Relaxed structures: Fr4TlF5

In Fr4TlF5, one F atom in 15 (5-fold site) was replaced by O or Cl. All runs used one cell of 30 atoms, in which the atoms and the lattice relaxed.

Fr4TlF5 (I4), relaxed in HSE06:
{"group": "I4", "cell": {"a": 9.599, "c": 6.239}, "sites": [["F", "2a", 0, 0, 0.1257], ["F", "8c", 0.0936, 0.2882, 0.5021], ["Fr", "8c", 0.1011, 0.2972, 0.0041], ["Tl", "2a", 0, 0, 0.5067]]}

Fr4TlF5 (I4), relaxed in PBEsol:
{"group": "I4", "cell": {"a": 9.382, "c": 6.112}, "sites": [["F", "2a", 0, 0, 0.1255], ["F", "8c", 0.0926, 0.2853, 0.5016], ["Fr", "8c", 0.1, 0.2964, 0.0027], ["Tl", "2a", 0, 0, 0.5144]]}

Fr4TlF5 (I4), relaxed in r2SCAN:
{"group": "I4", "cell": {"a": 9.479, "c": 6.173}, "sites": [["F", "2a", 0, 0, 0.134], ["F", "8c", 0.0926, 0.2843, 0.4995], ["Fr", "8c", 0.0994, 0.2965, 0.0018], ["Tl", "2a", 0, 0, 0.5178]]}

Fr4TlF5 (I4), relaxed in r2SCAN+rVV10:
{"group": "I4", "cell": {"a": 9.355, "c": 6.098}, "sites": [["F", "2a", 0, 0, 0.1393], ["F", "8c", 0.0921, 0.283, 0.4978], ["Fr", "8c", 0.0981, 0.2957, 0.0003], ["Tl", "2a", 0, 0, 0.5256]]}

Fr4TlF5 (I4), relaxed in HISS:
{"group": "I4", "cell": {"a": 9.509, "c": 6.183}, "sites": [["F", "2a", 0, 0, 0.8674], ["F", "8c", 0.0933, 0.7129, 0.4998], ["Fr", "8c", 0.1002, 0.7035, 0.9974], ["Tl", "2a", 0, 0, 0.4866]]}

O substituting for F (5-fold site) in Fr4TlF5 (I4), 1 in 15, spin-polarized, relaxed in HSE06:
{"group": "I4", "cell": {"a": 9.602, "c": 18.708}, "sites": [["F", "2a", 0, 0, 0.6241], ["F", "2a", 0, 0, 0.9585], ["F", "8c", 0.0915, 0.7198, 0.1636], ["F", "8c", 0.093, 0.7123, 0.4997], ["F", "8c", 0.0951, 0.7141, 0.8317], ["Fr", "8c", 0.1009, 0.7003, 0.3328], ["Fr", "8c", 0.1011, 0.7037, 0.9983], ["Fr", "8c", 0.1021, 0.7025, 0.665], ["O", "2a", 0, 0, 0.291], ["Tl", "2a", 0, 0, 0.1774], ["Tl", "2a", 0, 0, 0.497], ["Tl", "2a", 0, 0, 0.8307]]}

O substituting for F (5-fold site) in Fr4TlF5 (I4), 1 in 15, spin-polarized, relaxed in PBEsol:
{"group": "I4", "cell": {"a": 9.372, "c": 18.33}, "sites": [["F", "2a", 0, 0, 0.6247], ["F", "2a", 0, 0, 0.9573], ["F", "8c", 0.0901, 0.7281, 0.1632], ["F", "8c", 0.0922, 0.7157, 0.5007], ["F", "8c", 0.0946, 0.7174, 0.8313], ["Fr", "8c", 0.0987, 0.7026, 0.3335], ["Fr", "8c", 0.0991, 0.7025, 0.6655], ["Fr", "8c", 0.0997, 0.7047, 0.9978], ["O", "2a", 0, 0, 0.2926], ["Tl", "2a", 0, 0, 0.1787], ["Tl", "2a", 0, 0, 0.4942], ["Tl", "2a", 0, 0, 0.8273]]}

O substituting for F (5-fold site) in Fr4TlF5 (I4), 1 in 15, spin-polarized, relaxed in r2SCAN:
{"group": "I4", "cell": {"a": 9.476, "c": 18.508}, "sites": [["F", "2a", 0, 0, 0.6214], ["F", "2a", 0, 0, 0.9553], ["F", "8c", 0.0907, 0.7247, 0.1642], ["F", "8c", 0.092, 0.7163, 0.5009], ["F", "8c", 0.0944, 0.7181, 0.8324], ["Fr", "8c", 0.0985, 0.7015, 0.3336], ["Fr", "8c", 0.0992, 0.7045, 0.9986], ["Fr", "8c", 0.0994, 0.7029, 0.6659], ["O", "2a", 0, 0, 0.2888], ["Tl", "2a", 0, 0, 0.1754], ["Tl", "2a", 0, 0, 0.4934], ["Tl", "2a", 0, 0, 0.8267]]}

O substituting for F (5-fold site) in Fr4TlF5 (I4), 1 in 15, spin-polarized, relaxed in r2SCAN+rVV10:
{"group": "I4", "cell": {"a": 9.354, "c": 18.285}, "sites": [["F", "2a", 0, 0, 0.6199], ["F", "2a", 0, 0, 0.9541], ["F", "8c", 0.0905, 0.7256, 0.1645], ["F", "8c", 0.0915, 0.7177, 0.5013], ["F", "8c", 0.0942, 0.7196, 0.8329], ["Fr", "8c", 0.0968, 0.7021, 0.334], ["Fr", "8c", 0.0973, 0.7036, 0.6664], ["Fr", "8c", 0.0979, 0.7051, 0.9989], ["O", "2a", 0, 0, 0.2878], ["Tl", "2a", 0, 0, 0.1735], ["Tl", "2a", 0, 0, 0.4907], ["Tl", "2a", 0, 0, 0.8245]]}

O substituting for F (5-fold site) in Fr4TlF5 (I4), 1 in 15, spin-polarized, relaxed in HISS:
{"group": "I4", "cell": {"a": 9.517, "c": 18.54}, "sites": [["F", "2a", 0, 0, 0.6219], ["F", "2a", 0, 0, 0.9568], ["F", "8c", 0.0917, 0.7189, 0.1643], ["F", "8c", 0.0928, 0.7133, 0.5002], ["F", "8c", 0.0948, 0.7149, 0.8324], ["Fr", "8c", 0.0999, 0.7009, 0.3331], ["Fr", "8c", 0.1003, 0.704, 0.9986], ["Fr", "8c", 0.1011, 0.7031, 0.6655], ["O", "2a", 0, 0, 0.2894], ["Tl", "2a", 0, 0, 0.1749], ["Tl", "2a", 0, 0, 0.495], ["Tl", "2a", 0, 0, 0.829]]}

Cl substituting for F (5-fold site) in Fr4TlF5 (I4), 1 in 15, relaxed in HSE06:
{"group": "I4", "cell": {"a": 9.768, "c": 18.695}, "sites": [["Cl", "2a", 0, 0, 0.3047], ["F", "2a", 0, 0, 0.6301], ["F", "2a", 0, 0, 0.9604], ["F", "8c", 0.0925, 0.7147, 0.1628], ["F", "8c", 0.094, 0.708, 0.499], ["F", "8c", 0.1035, 0.7204, 0.8319], ["Fr", "8c", 0.1077, 0.702, 0.9986], ["Fr", "8c", 0.1082, 0.7022, 0.6645], ["Fr", "8c", 0.1101, 0.6793, 0.3333], ["Tl", "2a", 0, 0, 0.1539], ["Tl", "2a", 0, 0, 0.5009], ["Tl", "2a", 0, 0, 0.8325]]}

Cl substituting for F (5-fold site) in Fr4TlF5 (I4), 1 in 15, relaxed in PBEsol:
{"group": "I4", "cell": {"a": 9.531, "c": 18.33}, "sites": [["Cl", "2a", 0, 0, 0.303], ["F", "2a", 0, 0, 0.6309], ["F", "2a", 0, 0, 0.961], ["F", "8c", 0.0922, 0.7159, 0.1632], ["F", "8c", 0.0932, 0.7111, 0.4988], ["F", "8c", 0.1048, 0.7232, 0.8323], ["Fr", "8c", 0.1056, 0.7028, 0.999], ["Fr", "8c", 0.1057, 0.7026, 0.6647], ["Fr", "8c", 0.1076, 0.6782, 0.3338], ["Tl", "2a", 0, 0, 0.1516], ["Tl", "2a", 0, 0, 0.4987], ["Tl", "2a", 0, 0, 0.8304]]}

Cl substituting for F (5-fold site) in Fr4TlF5 (I4), 1 in 15, relaxed in r2SCAN:
{"group": "I4", "cell": {"a": 9.628, "c": 18.542}, "sites": [["Cl", "2a", 0, 0, 0.2985], ["F", "2a", 0, 0, 0.6279], ["F", "2a", 0, 0, 0.9574], ["F", "8c", 0.092, 0.7168, 0.1641], ["F", "8c", 0.0931, 0.7116, 0.4997], ["F", "8c", 0.1045, 0.7233, 0.8331], ["Fr", "8c", 0.1045, 0.7026, 0.6654], ["Fr", "8c", 0.1047, 0.7028, 0.9993], ["Fr", "8c", 0.1067, 0.6787, 0.3342], ["Tl", "2a", 0, 0, 0.1492], ["Tl", "2a", 0, 0, 0.4983], ["Tl", "2a", 0, 0, 0.8292]]}

Cl substituting for F (5-fold site) in Fr4TlF5 (I4), 1 in 15, relaxed in r2SCAN+rVV10:
{"group": "I4", "cell": {"a": 9.5, "c": 18.323}, "sites": [["Cl", "2a", 0, 0, 0.2952], ["F", "2a", 0, 0, 0.6264], ["F", "2a", 0, 0, 0.9552], ["F", "8c", 0.0917, 0.718, 0.165], ["F", "8c", 0.0924, 0.713, 0.5003], ["F", "8c", 0.1048, 0.7245, 0.8336], ["Fr", "8c", 0.1028, 0.7032, 0.666], ["Fr", "8c", 0.1034, 0.7038, 0.9997], ["Fr", "8c", 0.1046, 0.6789, 0.3349], ["Tl", "2a", 0, 0, 0.146], ["Tl", "2a", 0, 0, 0.4957], ["Tl", "2a", 0, 0, 0.826]]}

Cl substituting for F (5-fold site) in Fr4TlF5 (I4), 1 in 15, relaxed in HISS:
{"group": "I4", "cell": {"a": 9.669, "c": 18.557}, "sites": [["Cl", "2a", 0, 0, 0.3014], ["F", "2a", 0, 0, 0.6284], ["F", "2a", 0, 0, 0.9583], ["F", "8c", 0.0924, 0.7148, 0.1635], ["F", "8c", 0.0937, 0.7088, 0.4994], ["F", "8c", 0.1039, 0.721, 0.8326], ["Fr", "8c", 0.1062, 0.7027, 0.999], ["Fr", "8c", 0.1063, 0.7026, 0.665], ["Fr", "8c", 0.1082, 0.6791, 0.3338], ["Tl", "2a", 0, 0, 0.1516], ["Tl", "2a", 0, 0, 0.4992], ["Tl", "2a", 0, 0, 0.8307]]}
